Relaxed surfaces of C7Ta8 (P-3m1)

Miller indices refer to the conventional cell with roughly a = 3.1 Å, c = 20.5 Å. A slab's termination, or an adsorbate's site, needn't be the most stable one. Unless it was free, the lattice is the bulk crystal's, which may come from another functional.

A (01-13) slab with C4Ta6 beyond the crystal's formula (32 C and 38 Ta atoms), relaxed in r2SCAN:
70
Lattice="3.1462 0 0 -1.5731 21.9757 0 0 0 26.838" pbc="T T F"
Ta 1.573 1.659 7.664
C 0 3.067 7.742
Ta 1.573 15.38 8.032
C 0 16.775 8.141
Ta 1.573 4.602 8.342
C 0 6.138 8.484
Ta 1.573 18.333 8.708
C 0 19.861 8.785
Ta 1.573 7.59 9.037
C 0 9.21 9.16
Ta 1.573 21.307 9.239
C 1.573 0.99 9.584
Ta 1.573 10.583 9.666
Ta 0 13.252 9.673
Ta 0 2.545 10.05
C 1.573 14.705 10.023
C 1.573 4.085 10.357
Ta 0 16.254 10.409
Ta 0 5.582 10.748
C 1.573 17.83 10.732
C 1.573 7.141 11.073
Ta 0 19.401 11.084
C 1.573 20.917 11.394
Ta 0 8.703 11.451
Ta 1.573 0.476 11.704
C 1.573 10.238 11.775
Ta 0 11.719 12.122
C 0 2.006 12.171
Ta 1.573 14.335 12.177
Ta 1.573 3.577 12.503
C 0 15.773 12.573
C 0 5.093 12.916
Ta 1.573 17.326 12.894
Ta 1.573 6.624 13.218
C 0 18.88 13.239
C 0 8.163 13.599
Ta 1.573 20.419 13.62
Ta 1.573 9.717 13.944
C 0 21.95 13.922
Ta 0 1.49 14.335
C 0 11.27 14.265
C 1.573 3.061 14.667
Ta 1.573 12.708 14.661
Ta 0 15.324 14.716
Ta 0 4.592 15.134
C 1.573 16.805 15.063
C 1.573 6.126 15.444
Ta 0 18.34 15.387
Ta 0 7.642 15.754
C 1.573 19.902 15.765
C 1.573 9.213 16.106
Ta 0 21.461 16.09
Ta 0 10.789 16.429
C 0 0.982 16.481
Ta 1.573 2.523 16.788
C 1.573 12.338 16.815
Ta 0 13.791 17.165
Ta 1.573 16.46 17.172
C 0 4.078 17.254
Ta 1.573 5.736 17.599
C 0 17.833 17.678
Ta 1.573 19.453 17.801
C 0 7.182 18.053
Ta 1.573 8.71 18.13
C 0 20.905 18.354
Ta 0 0.466 18.497
C 0 10.268 18.697
Ta 1.573 11.663 18.806
C 1.573 2 19.096
Ta 0 3.408 19.174

A (01-13) slab with C5Ta6 beyond the crystal's formula (33 C and 38 Ta atoms), relaxed in r2SCAN:
71
Lattice="3.1462 0 0 -1.5731 21.9757 0 0 0 28.6257" pbc="T T F"
Ta 1.573 13.44 7.726
C 0 14.839 7.826
Ta 1.573 16.392 8.406
C 0 17.896 8.515
Ta 1.573 19.368 9.068
C 0 20.957 9.207
Ta 0 11.405 9.319
Ta 0 0.449 9.739
C 1.573 12.751 9.713
C 1.573 2.018 9.888
Ta 0 14.286 10.114
Ta 0 3.523 10.43
C 1.573 15.858 10.429
C 1.573 5.086 10.575
Ta 0 17.417 10.804
Ta 0 6.556 11.12
C 1.573 18.906 11.129
C 1.573 8.142 11.264
Ta 0 20.414 11.455
Ta 0 9.586 11.659
Ta 1.573 12.313 11.834
C 1.573 21.964 11.792
Ta 1.573 1.531 12.15
C 0 13.759 12.255
C 0 3.046 12.48
Ta 1.573 15.317 12.59
Ta 1.573 4.546 12.817
C 0 16.855 12.952
C 0 6.116 13.164
Ta 1.573 18.397 13.295
Ta 1.573 7.692 13.529
C 0 19.925 13.63
C 0 9.227 13.825
Ta 1.573 21.453 13.986
Ta 1.573 10.672 14.241
C 1.573 1.013 14.313
Ta 0 13.33 14.384
Ta 0 2.549 14.64
C 1.573 14.776 14.801
C 1.573 4.078 14.996
Ta 0 16.311 15.096
Ta 0 5.606 15.331
C 1.573 17.887 15.462
C 1.573 7.148 15.674
Ta 0 19.456 15.808
Ta 0 8.685 16.036
C 1.573 20.956 16.146
C 1.573 10.243 16.37
Ta 1.573 0.496 16.476
C 0 2.039 16.834
Ta 0 11.69 16.791
Ta 1.573 14.417 16.967
Ta 1.573 3.589 17.17
C 0 15.861 17.362
C 0 5.096 17.497
Ta 1.573 17.447 17.506
Ta 1.573 6.586 17.822
C 0 18.916 18.05
C 0 8.145 18.196
Ta 1.573 20.479 18.196
Ta 1.573 9.717 18.511
C 1.573 0.009 18.737
Ta 0 1.578 18.886
C 0 11.251 18.913
Ta 1.573 12.598 19.307
C 1.573 3.046 19.419
Ta 0 4.635 19.557
C 1.573 6.106 20.111
Ta 0 7.611 20.219
C 1.573 9.164 20.8
Ta 0 10.562 20.899

A (01-13) slab with C6Ta8 beyond the crystal's formula (34 C and 40 Ta atoms), relaxed in r2SCAN:
74
Lattice="3.1462 0 0 -1.5731 21.9757 0 0 0 28.2537" pbc="T T F"
Ta 0 18.542 7.649
C 1.573 19.947 7.733
Ta 0 21.481 8.334
C 0 1.045 8.465
Ta 1.573 13.308 8.737
C 0 14.72 8.817
Ta 1.573 2.52 9.022
C 0 4.093 9.187
Ta 1.573 16.244 9.278
C 0 17.855 9.583
Ta 1.573 5.556 9.732
C 0 7.177 9.863
Ta 1.573 19.389 10.019
C 0 20.957 10.333
Ta 1.573 8.547 10.38
Ta 0 11.209 10.391
C 1.573 12.67 10.734
Ta 0 0.514 10.757
C 1.573 2.05 11.043
Ta 0 14.241 11.099
C 1.573 15.815 11.398
Ta 0 3.553 11.452
Ta 0 17.373 11.713
C 1.573 5.115 11.756
Ta 0 6.668 12.156
C 1.573 18.871 12.167
C 1.573 8.209 12.483
Ta 0 20.424 12.466
Ta 0 9.694 12.842
Ta 1.573 12.311 12.877
C 1.573 21.963 12.892
Ta 1.573 1.55 13.198
C 0 13.751 13.273
C 0 3.069 13.613
Ta 1.573 15.301 13.615
Ta 1.573 4.617 13.898
C 0 16.846 13.935
C 0 6.143 14.319
Ta 1.573 18.372 14.355
Ta 1.573 7.689 14.639
C 0 19.92 14.64
C 0 9.238 14.981
Ta 1.573 21.439 15.055
C 1.573 1.026 15.361
Ta 1.573 10.678 15.377
Ta 0 13.295 15.412
Ta 0 2.565 15.787
C 1.573 14.781 15.771
C 1.573 4.119 16.086
Ta 0 16.322 16.098
Ta 0 5.616 16.541
C 1.573 17.874 16.498
Ta 0 19.436 16.802
C 1.573 7.175 16.856
Ta 0 8.748 17.155
C 1.573 20.939 17.211
Ta 1.573 0.5 17.496
C 1.573 10.32 17.519
C 0 2.032 17.92
Ta 0 11.78 17.863
Ta 1.573 14.442 17.873
Ta 1.573 3.6 18.235
C 0 15.812 18.39
Ta 1.573 17.434 18.521
C 0 5.134 18.67
Ta 1.573 6.745 18.976
C 0 18.896 19.067
Ta 1.573 20.469 19.232
C 0 8.269 19.437
Ta 1.573 9.681 19.517
C 0 21.944 19.789
Ta 0 1.508 19.92
C 1.573 3.043 20.52
Ta 0 4.447 20.605

A (01-13) slab with C2Ta4 beyond the crystal's formula (30 C and 36 Ta atoms), relaxed in r2SCAN:
66
Lattice="3.1462 0 0 -1.5731 21.9757 0 0 0 26.0965" pbc="T T F"
Ta 1.573 13.388 7.671
C 0 14.78 7.785
Ta 1.573 2.676 7.999
C 0 4.094 8.073
Ta 1.573 16.349 8.361
C 0 17.851 8.474
Ta 1.573 5.596 8.656
C 0 7.192 8.766
Ta 1.573 19.331 9.036
C 0 20.913 9.156
Ta 1.573 8.56 9.277
Ta 0 11.248 9.298
Ta 0 0.384 9.584
C 1.573 12.695 9.657
C 1.573 2.012 9.952
Ta 0 14.241 10.05
Ta 0 3.562 10.352
C 1.573 15.823 10.381
C 1.573 5.117 10.698
Ta 0 17.379 10.755
Ta 0 6.674 11.057
C 1.573 18.888 11.091
C 1.573 8.217 11.387
Ta 0 20.423 11.436
Ta 0 9.697 11.741
C 1.573 21.967 11.745
Ta 1.573 12.312 11.81
Ta 1.573 1.526 12.056
C 0 13.748 12.215
C 0 3.044 12.499
Ta 1.573 15.294 12.55
Ta 1.573 4.581 12.854
C 0 16.847 12.902
C 0 6.142 13.195
Ta 1.573 18.408 13.243
Ta 1.573 7.695 13.546
C 0 19.945 13.598
C 0 9.241 13.881
Ta 1.573 21.463 14.041
Ta 1.573 10.677 14.286
C 1.573 1.022 14.352
Ta 0 13.292 14.356
Ta 0 2.566 14.661
C 1.573 14.772 14.709
C 1.573 4.101 15.005
Ta 0 16.315 15.039
Ta 0 5.61 15.341
C 1.573 17.872 15.399
C 1.573 7.166 15.715
Ta 0 19.427 15.745
Ta 0 8.748 16.046
C 1.573 20.977 16.145
C 1.573 10.294 16.44
Ta 1.573 0.629 16.513
Ta 0 11.741 16.798
Ta 1.573 14.429 16.82
C 0 2.076 16.941
Ta 1.573 3.658 17.06
C 0 15.797 17.33
Ta 1.573 17.393 17.44
C 0 5.138 17.622
Ta 1.573 6.64 17.736
C 0 18.895 18.024
Ta 1.573 20.313 18.098
C 0 8.21 18.311
Ta 1.573 9.601 18.425

A (01-13) slab with CTa2 beyond the crystal's formula (29 C and 34 Ta atoms), relaxed in r2SCAN:
63
Lattice="3.1462 0 0 -1.5731 21.9757 0 0 0 27.215" pbc="T T F"
Ta 0 15.44 7.716
C 1.573 16.841 7.817
Ta 0 18.383 8.394
C 1.573 19.917 8.505
Ta 0 21.392 9.045
C 0 1.011 9.193
Ta 1.573 13.34 9.426
Ta 1.573 2.509 9.718
C 0 14.761 9.722
C 0 4.077 9.871
Ta 1.573 16.291 10.083
Ta 1.573 5.554 10.414
C 0 17.871 10.427
C 0 7.186 10.548
Ta 1.573 19.423 10.772
Ta 1.573 8.553 11.052
Ta 0 11.242 11.14
C 0 20.941 11.1
Ta 0 0.494 11.441
C 1.573 12.693 11.489
C 1.573 2.038 11.771
Ta 0 14.25 11.875
Ta 0 3.564 12.117
C 1.573 15.817 12.243
C 1.573 5.112 12.458
Ta 0 17.38 12.608
Ta 0 6.671 12.832
C 1.573 18.895 12.929
C 1.573 8.215 13.158
Ta 0 20.423 13.255
Ta 0 9.685 13.542
C 0 0 13.608
Ta 1.573 12.291 13.673
Ta 1.573 1.553 13.961
C 0 13.761 14.057
C 0 3.081 14.286
Ta 1.573 15.305 14.383
Ta 1.573 4.596 14.607
C 0 16.863 14.757
C 0 6.159 14.972
Ta 1.573 18.412 15.098
Ta 1.573 7.725 15.34
C 0 19.938 15.444
C 0 9.283 15.726
Ta 1.573 21.482 15.774
C 1.573 1.034 16.115
Ta 1.573 10.734 16.075
Ta 0 13.423 16.163
Ta 0 2.552 16.443
C 1.573 14.79 16.667
C 1.573 4.105 16.788
Ta 0 16.422 16.801
Ta 0 5.684 17.132
C 1.573 17.899 17.344
C 1.573 7.215 17.493
Ta 0 19.467 17.497
Ta 0 8.635 17.789
C 1.573 20.964 18.022
Ta 1.573 0.584 18.17
C 0 2.059 18.71
Ta 1.573 3.593 18.821
C 0 5.135 19.398
Ta 1.573 6.535 19.499

A (01-13) slab with C6Ta8 beyond the crystal's formula (34 C and 40 Ta atoms), relaxed in r2SCAN:
74
Lattice="3.1462 0 0 -1.5731 21.9757 0 0 0 27.6171" pbc="T T F"
Ta 0 11.432 7.747
C 1.573 12.785 7.827
Ta 0 0.624 8.049
C 1.573 2.028 8.125
Ta -0.001 14.31 8.417
C 1.573 15.827 8.564
Ta 0 3.56 8.721
C 1.573 5.09 8.859
Ta -0.001 17.292 9.1
C 1.573 18.856 9.207
Ta 0 6.536 9.413
C 1.573 8.124 9.548
Ta 0 20.307 9.636
Ta 0 9.561 9.912
C 1.573 21.946 9.979
Ta 1.572 12.297 10.082
Ta 1.573 1.514 10.437
C -0.001 13.77 10.451
C 0 3.054 10.741
Ta 1.573 15.272 10.834
Ta 1.573 4.546 11.127
C 0 16.835 11.13
C 0 6.111 11.45
Ta 1.573 18.408 11.499
Ta 1.573 7.683 11.828
C 0 19.913 11.793
C 0 9.219 12.102
Ta 1.573 21.428 12.095
Ta 1.574 10.662 12.488
C 1.573 0.992 12.562
Ta -0.001 13.325 12.58
Ta 0 2.566 12.895
C 1.573 14.766 12.982
C 1.573 4.074 13.299
Ta -0.001 16.323 13.286
Ta 0 5.601 13.585
C 1.573 17.871 13.65
C 1.573 7.145 13.967
Ta 0 19.415 14.033
Ta 0.001 8.693 14.331
C 1.573 20.942 14.318
C 1.574 10.25 14.636
Ta 1.573 0.474 14.722
Ta 0.001 11.692 15.037
C 0 2.048 15.055
Ta 1.572 14.354 15.129
Ta 1.573 3.588 15.522
C 0 15.797 15.515
C 0 5.103 15.825
Ta 1.573 17.333 15.789
Ta 1.573 6.608 16.118
C 0 18.905 16.167
C 0 8.181 16.487
Ta 1.573 20.47 16.49
Ta 1.574 9.744 16.783
C 0 21.962 16.876
Ta 0 1.526 17.18
C 0.001 11.246 17.167
Ta 1.574 12.719 17.535
C 1.573 3.07 17.638
Ta 0 15.455 17.705
Ta 0 4.709 17.981
C 1.573 16.892 18.069
Ta 0 18.48 18.204
C 1.573 6.16 18.41
Ta 0.001 7.724 18.517
C 1.573 19.926 18.759
Ta 0 21.456 18.896
C 1.573 9.189 19.053
Ta 0.001 10.706 19.2
C 0 1.013 19.492
Ta 1.573 2.417 19.568
C 1.573 12.231 19.79
Ta 0 13.584 19.87

A (01-13) slab with Ta2 beyond the crystal's formula (28 C and 34 Ta atoms), relaxed in r2SCAN:
62
Lattice="3.1462 0 0 -1.5731 21.9757 0 0 0 26.0965" pbc="T T F"
Ta 1.572 13.409 7.691
C -0.001 14.805 7.81
Ta 1.572 16.36 8.395
C 0 17.874 8.517
Ta 1.573 5.732 8.656
C 0.001 7.204 8.711
Ta 1.573 19.328 9.074
Ta 1.574 8.613 9.27
Ta -0.001 11.275 9.314
C 0 20.907 9.252
C 1.572 12.721 9.668
Ta 0 0.4 9.764
C 1.573 1.989 9.866
Ta -0.001 14.266 10.077
Ta 0 3.448 10.271
C 1.572 15.83 10.421
C 1.574 5.092 10.611
Ta -0.001 17.376 10.792
Ta 0.001 6.678 10.995
C 1.573 18.876 11.138
C 1.574 8.229 11.368
Ta 0 20.362 11.514
Ta 0.001 9.712 11.733
Ta 1.572 12.317 11.818
C 1.573 21.959 11.765
Ta 1.573 1.529 12.205
C -0.001 13.754 12.234
C 0 3.075 12.379
Ta 1.572 15.306 12.585
Ta 1.574 4.615 12.738
C -0.001 16.847 12.951
C 0.001 6.142 13.145
Ta 1.573 18.374 13.358
Ta 1.574 7.683 13.512
C 0 19.914 13.717
C 0.001 9.236 13.862
Ta 1.573 21.46 13.892
C 1.573 1.03 14.332
Ta 1.574 10.672 14.278
Ta -0.001 13.277 14.364
Ta 0 2.627 14.582
C 1.572 14.76 14.728
C 1.574 4.113 14.959
Ta -0.001 16.311 15.102
Ta 0.001 5.613 15.305
C 1.573 17.897 15.486
C 1.574 7.16 15.676
Ta 0 19.541 15.826
Ta 0.001 8.723 16.02
C 1.573 21 16.23
Ta 1.573 0.614 16.333
C 1.574 10.268 16.428
C 0 2.082 16.844
Ta 0.001 11.714 16.783
Ta 1.572 14.376 16.827
Ta 1.573 3.662 17.023
C -0.001 15.785 17.386
Ta 1.573 17.257 17.44
C 0 5.116 17.58
Ta 1.574 6.629 17.701
C 0.001 8.184 18.286
Ta 1.574 9.58 18.405

A (01-13) slab with C5Ta8 beyond the crystal's formula (33 C and 40 Ta atoms), relaxed in r2SCAN:
73
Lattice="3.1462 0 0 -1.5731 21.9757 0 0 0 27.8767" pbc="T T F"
Ta 0 3.757 7.66
C 1.573 5.162 7.753
Ta 0 6.653 8.359
C 1.573 8.244 8.472
Ta 0 20.538 8.694
C 1.573 21.957 8.739
Ta 0 9.592 8.999
Ta 1.572 12.274 9.052
C -0.001 13.69 9.187
Ta 1.573 1.455 9.289
C 0 3.078 9.584
Ta 1.573 15.224 9.719
C 0 16.778 9.828
Ta 1.573 4.601 10.053
Ta 1.573 18.22 10.263
C 0 6.154 10.369
C 0 19.879 10.616
Ta 1.573 7.694 10.783
C 0 9.228 11.101
Ta 1.573 21.447 11.058
C 1.573 1.024 11.377
Ta 1.574 10.687 11.466
Ta 0 13.281 11.451
Ta 0 2.57 11.734
C 1.573 14.749 11.77
Ta 0 16.28 12.131
C 1.573 4.075 12.191
C 1.573 17.847 12.394
Ta 0 5.626 12.504
Ta 0 19.417 12.728
C 1.573 7.157 12.928
C 1.573 20.914 13.2
Ta 0 8.698 13.261
Ta 1.573 0.484 13.513
C 1.574 10.245 13.6
C 0 2.027 13.938
Ta 1.572 14.334 13.906
Ta 0.001 11.696 13.971
C 0 15.785 14.277
Ta 1.573 3.569 14.364
Ta 1.573 17.331 14.616
C 0 5.115 14.677
C 0 18.872 14.948
Ta 1.573 6.612 15.149
Ta 1.573 20.403 15.373
C 0 8.183 15.482
Ta 1.573 9.75 15.745
C 0 21.954 15.686
Ta 0 1.484 16.143
C 0 11.281 16.107
Ta 1.574 12.749 16.425
Ta -0.001 15.342 16.411
C 1.573 3.03 16.5
Ta 0 4.583 16.819
C 1.573 16.801 16.775
Ta 0 18.335 17.093
C 1.573 6.15 17.261
C 1.573 19.875 17.508
Ta 0 7.809 17.614
Ta 0 21.429 17.824
C 1.573 9.252 18.049
Ta 0.001 10.806 18.158
C 0 0.976 18.293
Ta 1.573 2.599 18.588
C 1.574 12.34 18.689
Ta 0.001 13.755 18.825
Ta 1.573 16.437 18.878
C 0 4.073 19.138
Ta 1.573 5.492 19.183
C 0 17.785 19.405
Ta 1.573 19.377 19.517
C 0 20.868 20.123
Ta 0 0.297 20.217

A (01-13) slab with C4Ta6 beyond the crystal's formula (32 C and 38 Ta atoms), relaxed in r2SCAN:
70
Lattice="3.1462 0 0 -1.5731 21.9757 0 0 0 28.2537" pbc="T T F"
Ta 0 18.58 7.615
C 1.573 19.984 7.722
Ta 0 21.528 8.336
C 0 1.079 8.468
Ta 1.573 2.554 9.034
C 0 4.132 9.216
Ta 1.573 16.435 9.288
C 0 17.865 9.579
Ta 1.574 5.592 9.769
C 0 7.212 9.92
Ta 1.573 19.387 9.998
C 0 20.977 10.328
Ta 1.574 8.573 10.446
Ta -0.001 11.235 10.478
C 1.572 12.67 10.589
Ta 0 0.544 10.755
C 1.573 2.074 11.046
Ta -0.001 14.204 11.025
C 1.572 15.813 11.322
Ta 0 3.579 11.473
Ta -0.001 17.342 11.71
C 1.573 5.134 11.79
C 1.573 18.882 12.148
Ta 0.001 6.673 12.215
Ta 0 20.453 12.463
C 1.574 8.213 12.553
Ta 0.001 9.669 12.931
Ta 1.572 12.274 12.862
C 1.573 21.969 12.892
Ta 1.573 1.547 13.198
C -0.001 13.75 13.158
Ta 1.573 15.298 13.5
C 0 3.071 13.628
Ta 1.574 4.622 13.934
C -0.001 16.837 13.892
Ta 1.573 18.367 14.32
C 0.001 6.152 14.362
C 0 19.918 14.625
Ta 1.574 7.691 14.754
C 0.001 9.24 15.096
Ta 1.573 21.442 15.056
Ta -0.001 13.32 15.322
C 1.573 1.02 15.361
Ta 1.574 10.715 15.392
C 1.573 14.776 15.701
Ta 0 2.536 15.79
Ta -0.001 16.316 16.039
C 1.573 4.107 16.106
Ta 0.001 5.647 16.544
C 1.573 17.856 16.464
Ta 0 19.41 16.781
C 1.574 7.176 16.932
Ta 0.001 8.786 17.228
C 1.573 20.915 17.208
Ta 1.573 0.47 17.499
C 1.574 10.319 17.664
Ta 0.001 11.754 17.775
Ta 1.572 14.416 17.808
C 0 2.012 17.925
Ta 1.573 3.602 18.256
C 0 15.777 18.334
Ta 1.573 17.398 18.485
C 0 5.124 18.675
Ta 1.573 6.554 18.966
C 0 18.857 19.038
Ta 1.573 20.435 19.22
C 0 21.91 19.786
Ta 0 1.461 19.918
C 1.573 3.005 20.532
Ta 0 4.409 20.639

A (01-13) slab with C3Ta6 beyond the crystal's formula (31 C and 38 Ta atoms), relaxed in r2SCAN:
69
Lattice="3.1462 0 0 -1.5731 21.9757 0 0 0 27.8767" pbc="T T F"
Ta 0 3.756 7.654
C 1.573 5.166 7.772
Ta 0 6.67 8.374
C 1.573 8.248 8.483
Ta 0 9.615 9.002
Ta 1.573 12.291 9.037
C 0 13.712 9.189
Ta 1.573 1.625 9.339
C 0 3.062 9.623
Ta 1.573 15.266 9.726
C 0 16.802 9.881
Ta 1.573 4.575 10.039
C 0 6.149 10.398
Ta 1.573 18.307 10.404
C 0 19.861 10.532
Ta 1.573 7.707 10.784
Ta 1.573 21.343 10.985
C 0 9.234 11.105
C 1.573 1.008 11.333
Ta 0 13.291 11.444
Ta 1.573 10.703 11.467
Ta 0 2.561 11.774
C 1.573 14.762 11.766
Ta 0 16.269 12.145
C 1.573 4.074 12.204
C 1.573 17.845 12.428
Ta 0 5.606 12.535
Ta 0 19.432 12.805
C 1.573 7.148 12.918
C 1.573 20.937 13.134
Ta 0 8.688 13.268
Ta 1.573 0.477 13.451
C 1.573 10.25 13.589
C 0 2.027 13.938
Ta 1.573 14.327 13.906
Ta 0 11.702 13.971
C 0 15.779 14.288
Ta 1.573 3.577 14.426
Ta 1.573 17.341 14.609
C 0 5.092 14.743
C 0 18.882 14.959
Ta 1.573 6.598 15.072
Ta 1.573 20.424 15.342
C 0 8.185 15.449
Ta 1.573 9.76 15.731
C 0 21.955 15.673
Ta 0 1.493 16.102
C 0 11.267 16.111
Ta 1.573 12.738 16.433
Ta 0 15.326 16.41
C 1.573 3.046 16.544
C 1.573 16.795 16.772
Ta 0 4.686 16.892
Ta 0 18.322 17.093
C 1.573 6.168 17.344
Ta 0 7.722 17.473
C 1.573 19.881 17.479
Ta 0 21.454 17.838
C 1.573 9.227 17.996
Ta 0 10.764 18.151
C 0 0.992 18.254
Ta 1.573 2.428 18.538
C 1.573 12.317 18.688
Ta 0 13.739 18.839
Ta 1.573 16.415 18.875
C 0 17.782 19.393
Ta 1.573 19.36 19.503
C 0 20.864 20.105
Ta 0 0.298 20.223

A (01-13) slab with C2Ta4 beyond the crystal's formula (30 C and 36 Ta atoms), relaxed in r2SCAN:
66
Lattice="3.1462 0 0 -1.5731 21.9757 0 0 0 26.838" pbc="T T F"
Ta 1.573 1.742 7.654
C 0 3.141 7.748
Ta 1.573 4.664 8.371
C 0 6.198 8.53
Ta 1.573 18.484 8.669
C 0 19.896 8.718
Ta 1.573 7.638 9.099
C 0 9.254 9.247
Ta 1.573 21.385 9.243
C 1.573 1.039 9.57
Ta 1.573 10.614 9.76
Ta -0.001 13.257 9.767
C 1.573 14.697 9.869
Ta 0 2.58 10.047
Ta 0 16.207 10.312
C 1.573 4.123 10.378
C 1.573 17.827 10.618
Ta 0 5.629 10.791
Ta 0 19.398 11.01
C 1.573 7.167 11.141
C 1.573 20.939 11.363
Ta 0 8.71 11.537
Ta 1.573 0.501 11.692
C 1.573 10.241 11.87
Ta 1.573 14.294 12.149
C 0 2.02 12.167
Ta 0 11.695 12.243
C 0 15.773 12.432
Ta 1.573 3.585 12.51
Ta 1.573 17.33 12.76
C 0 5.1 12.945
C 0 18.866 13.161
Ta 1.573 6.633 13.292
Ta 1.573 20.41 13.546
C 0 8.177 13.677
C 0 21.943 13.893
Ta 1.573 9.713 14.078
Ta 0 1.482 14.328
C 0 11.27 14.406
Ta 0 15.348 14.596
C 1.573 3.048 14.671
Ta 1.573 12.749 14.689
C 1.573 16.802 14.968
Ta 0 4.567 15.146
Ta 0 18.333 15.301
C 1.573 6.104 15.475
C 1.573 19.876 15.697
Ta 0 7.645 15.828
Ta 0 21.414 16.047
C 1.573 9.216 16.22
C 0 0.944 16.46
Ta 0 10.836 16.526
Ta 1.573 2.488 16.791
C 1.574 12.346 16.969
Ta 0.001 13.786 17.071
Ta 1.573 16.429 17.078
C 0 4.028 17.268
Ta 1.573 5.658 17.596
C 0 17.789 17.591
Ta 1.573 19.405 17.739
C 0 7.147 18.12
Ta 1.573 8.559 18.169
C 0 20.845 18.308
Ta 0 0.404 18.467
C 1.573 1.927 19.09
Ta 0 3.325 19.184

A (01-13) slab with Ta2 beyond the crystal's formula (28 C and 34 Ta atoms), relaxed in r2SCAN:
62
Lattice="3.1462 0 0 -1.5731 21.9757 0 0 0 25.3476" pbc="T T F"
Ta 0 3.737 7.659
C 1.573 5.153 7.747
Ta 0 17.504 7.945
C 1.573 18.897 8.027
Ta 0 6.648 8.345
C 1.573 8.239 8.477
Ta 0 20.419 8.641
C 1.573 21.968 8.76
Ta 0 9.595 8.994
Ta 1.573 12.256 9.024
C 0 13.693 9.13
Ta 1.573 1.425 9.209
C 0 3.06 9.6
Ta 1.573 15.208 9.578
C 0 16.825 9.89
Ta 1.573 4.612 10.022
Ta 1.573 18.379 10.309
C 0 6.15 10.386
C 0 19.919 10.675
Ta 1.573 7.696 10.773
Ta 1.573 21.461 11.044
C 0 9.229 11.11
C 1.573 1.019 11.367
Ta 0 13.286 11.41
Ta 1.573 10.681 11.483
Ta 0 2.554 11.699
C 1.573 14.762 11.7
Ta 0 16.309 12.037
C 1.573 4.066 12.16
C 1.573 17.851 12.447
Ta 0 5.597 12.537
Ta 0 19.419 12.811
C 1.573 7.165 12.901
C 1.573 20.95 13.188
Ta 0 8.707 13.31
Ta 1.573 0.487 13.648
C 1.573 10.254 13.648
Ta 0 11.73 13.937
Ta 1.573 14.335 13.864
C 0 2.022 13.98
C 0 15.787 14.238
Ta 1.573 3.555 14.303
Ta 1.573 17.32 14.574
C 0 5.097 14.673
Ta 1.573 6.637 15.039
C 0 18.866 14.961
Ta 1.573 20.404 15.326
C 0 8.191 15.458
C 0 21.956 15.748
Ta 1.573 9.808 15.77
Ta 0 1.615 16.138
C 0 11.323 16.218
Ta 1.573 12.76 16.324
Ta 0 15.421 16.354
C 1.573 3.048 16.588
Ta 0 4.597 16.707
C 1.573 16.777 16.871
Ta 0 18.368 17.003
C 1.573 6.119 17.32
Ta 0 7.513 17.402
C 1.573 19.863 17.601
Ta 0 21.279 17.689

A (01-13) slab with C3Ta6 beyond the crystal's formula (31 C and 38 Ta atoms), relaxed in r2SCAN:
69
Lattice="3.1462 0 0 -1.5731 21.9757 0 0 0 26.4661" pbc="T T F"
Ta 0 6.758 7.679
C 1.573 8.233 7.744
Ta 0 20.566 7.991
C 1.573 21.967 8.076
Ta 0 9.634 8.302
Ta 1.573 12.301 8.353
C 0 13.717 8.492
Ta 1.573 1.507 8.69
C 0 3.06 8.783
Ta 1.573 15.251 9.028
C 0 16.8 9.144
Ta 1.573 4.467 9.256
C 0 6.126 9.613
Ta 1.573 18.252 9.579
C 0 19.891 9.929
Ta 1.573 7.689 10.047
C 0 9.233 10.396
Ta 1.573 21.437 10.363
C 1.573 1.002 10.711
Ta 1.573 10.703 10.765
Ta 0 13.292 10.751
Ta 0 2.551 11.099
C 1.573 14.765 11.072
C 1.573 4.084 11.409
Ta 0 16.295 11.441
Ta 0 5.62 11.722
C 1.573 17.86 11.708
Ta 0 19.429 12.05
C 1.573 7.14 12.196
Ta 0 8.681 12.533
C 1.573 20.915 12.516
Ta 1.573 0.475 12.829
C 1.573 10.235 12.885
C 0 2.027 13.233
Ta 1.573 14.339 13.201
Ta 0 11.69 13.266
Ta 1.573 3.579 13.637
C 0 15.794 13.581
Ta 1.573 17.349 13.934
C 0 5.114 13.95
C 0 18.89 14.27
Ta 1.573 6.6 14.416
Ta 1.573 20.41 14.744
C 0 8.17 14.758
Ta 1.573 9.735 15.025
C 0 21.946 15.057
Ta 0 1.503 15.367
C 0 11.265 15.394
Ta 1.573 12.738 15.715
Ta 0 15.327 15.701
C 1.573 3.052 15.755
Ta 0 4.593 16.103
C 1.573 16.797 16.07
Ta 0 18.34 16.419
C 1.573 6.138 16.537
Ta 0 7.777 16.887
C 1.573 19.903 16.853
Ta 0 21.563 17.21
C 1.573 9.23 17.322
Ta 0 10.778 17.438
C 0 0.994 17.683
Ta 1.573 2.547 17.776
C 1.573 12.313 17.974
Ta 0 13.728 18.113
Ta 1.573 16.396 18.164
C 0 4.063 18.39
Ta 1.573 5.463 18.475
C 0 17.796 18.722
Ta 1.573 19.272 18.787
